Relaxed surfaces of TiGeO3 (R-3)

Miller indices refer to the conventional cell with roughly a = 4.9 Å, c = 18.8 Å. A slab's termination, or an adsorbate's site, needn't be the most stable one. Unless it was free, the lattice is the bulk crystal's, which may come from another functional.

A (0001) slab (4 Ge, 12 O and 4 Ti atoms), relaxed in r2SCAN+rVV10:
20
Lattice="4.9645 0 0 -2.4822 4.2994 0 0 0 25.2399" pbc="T T F"
Ge 0 0 7.349
O -0.836 1.461 8.328
O 1.635 2.845 8.328
O -0.799 4.293 8.328
Ti 2.482 1.433 9.279
Ti 0 2.866 9.501
O 3.28 0.008 10.452
O 0.849 1.455 10.452
O 3.318 2.837 10.452
Ge 0 0 11.427
Ge 0 2.866 13.812
O 1.647 0.03 14.788
O 4.116 1.411 14.788
O 1.684 2.859 14.788
Ti 0 0 15.739
Ti 2.482 1.433 15.961
O 3.33 0.022 16.912
O 0.836 1.405 16.912
O 3.281 2.873 16.912
Ge 0 2.866 17.891
